Relaxed structures: Fm-3m GeTe(110) on P42/nmc ZrO2(001)

3 cells of GeTe(110) on 6 of ZrO2(001), with [1-1-2] along [100]; the film is strained by +4.8% and −1.2% in the plane and −1.4% along its normal. The learned potential PET-MAD placed the film on the substrate, for up to three pairs of terminations. DFT then relaxed up to 6 Å on each side of the interface, with the rest of the substrate held and the rest of the film rigid, and the same atoms of each slab alone.

The interface (33 Ge, 84 O, 33 Te and 42 Zr atoms), relaxed in r2SCAN+rVV10:
192
Lattice="7.1917 0 0 0 10.7875 0 0 0 56" pbc="T T F"
O 1.779 0.008 7.561
O 5.375 0.008 7.561
O 1.779 3.604 7.561
O 5.375 3.604 7.561
O 1.779 7.199 7.561
O 5.375 7.199 7.561
Zr 1.781 1.804 8.508
Zr 5.377 1.804 8.508
Zr 1.781 5.4 8.508
Zr 5.377 5.4 8.508
Zr 1.781 8.995 8.508
Zr 5.377 8.995 8.508
O 3.58 1.808 9.446
O 7.176 1.808 9.446
O 3.58 5.404 9.446
O 7.176 5.404 9.446
O 3.58 9 9.446
O 7.176 9 9.446
O 1.781 0.009 10.178
O 5.377 0.009 10.178
O 1.781 3.605 10.178
O 5.377 3.605 10.178
O 1.781 7.201 10.178
O 5.377 7.201 10.178
Zr 3.577 0.001 11.148
Zr 7.173 0.001 11.148
Zr 3.577 3.597 11.148
Zr 7.173 3.597 11.148
Zr 3.577 7.193 11.148
Zr 7.173 7.193 11.148
O 3.589 1.799 12.153
O 7.185 1.799 12.153
O 3.589 5.395 12.153
O 7.185 5.395 12.153
O 3.589 8.991 12.153
O 7.185 8.991 12.153
O 1.796 0 12.758
O 5.392 0 12.758
O 1.796 3.596 12.758
O 5.392 3.596 12.758
O 1.796 7.192 12.758
O 5.392 7.192 12.758
Zr 1.798 1.798 13.767
Zr 5.394 1.798 13.767
Zr 1.798 5.394 13.767
Zr 5.394 5.394 13.767
Zr 1.798 8.99 13.767
Zr 5.394 8.99 13.767
O 0 1.798 14.808
O 3.596 1.798 14.808
O 0 5.394 14.808
O 3.596 5.394 14.808
O 0 8.99 14.808
O 3.596 8.99 14.808
O 1.798 0 15.327
O 5.394 0 15.327
O 1.798 3.596 15.327
O 5.394 3.596 15.327
O 1.798 7.192 15.327
O 5.394 7.192 15.327
Zr 0 0 16.368
Zr 3.596 0 16.368
Zr 0 3.596 16.368
Zr 3.596 3.596 16.368
Zr 0 7.192 16.368
Zr 3.596 7.192 16.368
O 0 1.798 17.409
O 3.596 1.798 17.409
O 0 5.394 17.409
O 3.596 5.394 17.409
O 0 8.99 17.409
O 3.596 8.99 17.409
O 1.798 0 17.927
O 5.394 0 17.927
O 1.798 3.596 17.927
O 5.394 3.596 17.927
O 1.798 7.192 17.927
O 5.394 7.192 17.927
Zr 1.798 1.798 18.969
Zr 5.394 1.798 18.969
Zr 1.798 5.394 18.969
Zr 5.394 5.394 18.969
Zr 1.798 8.99 18.969
Zr 5.394 8.99 18.969
O 3.593 1.814 19.969
O 7.188 1.779 19.989
O 0.004 5.4 19.991
O 3.595 5.399 19.977
O 3.596 8.981 19.995
O 7.19 9.018 19.977
O 5.37 0.006 20.582
O 1.776 3.586 20.559
O 5.387 3.607 20.585
O 1.765 7.22 20.602
O 5.38 7.188 20.567
O 1.798 10.786 20.589
Zr 0.005 0.004 21.561
Zr 0.017 3.598 21.581
Zr 3.588 3.613 21.564
Zr 3.591 7.202 21.57
Zr 7.167 7.191 21.613
Zr 3.608 10.776 21.593
O 3.491 1.804 22.507
O 3.225 5.416 22.485
O 6.877 9.011 22.52
O 7.025 1.795 22.559
O 7.025 5.379 22.568
O 3.433 8.976 22.594
O 1.572 3.539 23.31
O 5.089 3.647 23.316
O 5.224 7.122 23.265
O 1.525 10.772 23.326
O 5.096 0.027 23.363
O 1.514 7.256 23.398
Zr 4.845 1.839 24.247
Zr 1.784 5.383 24.189
Zr 5.275 8.963 24.157
Zr 1.246 1.78 24.281
Zr 5.409 5.379 24.301
Zr 1.66 9.034 24.348
O 3.087 1.777 25.14
O 3.544 5.486 25.114
O 6.992 8.979 25.135
O 6.666 1.854 25.217
O 7.187 5.205 25.175
O 3.512 8.902 25.247
Te 1.61 10.634 27.439
Te 4.228 3.543 27.61
Ge 3.795 9.081 27.574
Ge 1.409 5.521 27.725
Te 6.384 7.083 27.652
Ge 6.367 1.904 27.856
Ge 0.321 9.058 29.397
Ge 2.896 1.952 29.489
Ge 5.167 5.463 29.503
Te 2.824 7.083 29.524
Te 0.555 3.597 29.624
Te 5.246 10.717 29.602
Ge 6.329 1.891 31.821
Te 4.072 3.432 31.751
Ge 1.529 5.585 31.823
Te 6.478 7.1 31.791
Ge 3.939 9.191 31.819
Te 1.688 10.701 31.764
Ge 2.896 1.744 33.792
Te 0.498 3.542 33.792
Ge 5.293 5.34 33.792
Te 2.896 7.138 33.792
Ge 0.498 8.936 33.792
Te 5.293 10.734 33.792
Ge 6.492 1.744 35.866
Te 4.094 3.542 35.866
Ge 1.697 5.34 35.866
Te 6.492 7.138 35.866
Ge 4.094 8.936 35.866
Te 1.697 10.734 35.866
Ge 2.896 1.744 37.939
Te 0.498 3.542 37.939
Ge 5.293 5.34 37.939
Te 2.896 7.138 37.939
Ge 0.498 8.936 37.939
Te 5.293 10.734 37.939
Ge 6.492 1.744 40.012
Te 4.094 3.542 40.012
Ge 1.697 5.34 40.012
Te 6.492 7.138 40.012
Ge 4.094 8.936 40.012
Te 1.697 10.734 40.012
Ge 2.896 1.744 42.086
Te 0.498 3.542 42.086
Ge 5.293 5.34 42.086
Te 2.896 7.138 42.086
Ge 0.498 8.936 42.086
Te 5.293 10.734 42.086
Ge 6.358 1.937 44.032
Ge 1.563 5.533 44.032
Ge 3.961 9.129 44.032
Te 4.131 3.469 44.096
Te 6.528 7.065 44.096
Te 1.734 10.66 44.096
Te 0.547 3.479 46.336
Te 2.944 7.074 46.336
Te 5.341 10.67 46.336
Ge 2.833 1.812 46.546
Ge 5.23 5.408 46.546
Ge 0.436 9.004 46.546
Ge 6.341 1.858 48.134
Ge 1.546 5.454 48.134
Ge 3.943 9.049 48.134
Te 4.151 3.454 48.398
Te 6.549 7.049 48.398
Te 1.754 10.645 48.398

The strained slab of Fm-3m GeTe(110) alone (33 Ge and 33 Te atoms), relaxed in r2SCAN+rVV10:
66
Lattice="7.1917 0 0 0 10.7875 0 0 0 34.56" pbc="T T F"
Te 4.113 3.425 6.901
Te 6.51 7.021 6.901
Te 1.715 10.617 6.901
Ge 6.286 1.861 7.119
Ge 1.491 5.457 7.119
Ge 3.888 9.053 7.12
Ge 2.807 1.777 8.74
Ge 5.205 5.374 8.739
Ge 0.41 8.97 8.74
Te 0.508 3.455 8.929
Te 2.905 7.051 8.929
Te 5.302 10.647 8.929
Te 4.084 3.439 11.104
Te 6.481 7.035 11.104
Te 1.687 10.63 11.104
Ge 6.328 1.933 11.191
Ge 1.534 5.529 11.191
Ge 3.931 9.125 11.191
Ge 2.878 1.711 13.135
Te 0.48 3.509 13.135
Ge 5.275 5.307 13.135
Te 2.878 7.105 13.135
Ge 0.48 8.902 13.135
Te 5.275 10.7 13.135
Ge 6.474 1.711 15.209
Te 4.076 3.509 15.209
Ge 1.679 5.307 15.209
Te 6.474 7.105 15.209
Ge 4.076 8.902 15.209
Te 1.679 10.7 15.209
Ge 2.878 1.711 17.282
Te 0.48 3.509 17.282
Ge 5.275 5.307 17.282
Te 2.878 7.105 17.282
Ge 0.48 8.902 17.282
Te 5.275 10.7 17.282
Ge 6.474 1.711 19.355
Te 4.076 3.509 19.355
Ge 1.679 5.307 19.355
Te 6.474 7.105 19.355
Ge 4.076 8.902 19.355
Te 1.679 10.7 19.355
Ge 2.878 1.711 21.428
Te 0.48 3.509 21.428
Ge 5.275 5.307 21.428
Te 2.878 7.105 21.428
Ge 0.48 8.902 21.428
Te 5.275 10.7 21.428
Ge 6.34 1.904 23.375
Te 4.113 3.435 23.439
Ge 1.545 5.5 23.375
Te 6.51 7.031 23.439
Ge 3.943 9.095 23.375
Te 1.716 10.627 23.439
Te 0.529 3.445 25.679
Te 2.926 7.041 25.679
Te 5.323 10.637 25.679
Ge 2.815 1.779 25.889
Ge 5.212 5.375 25.889
Ge 0.418 8.97 25.889
Ge 6.323 1.824 27.477
Ge 1.528 5.42 27.477
Ge 3.925 9.016 27.477
Te 4.133 3.42 27.741
Te 6.531 7.016 27.741
Te 1.736 10.612 27.741
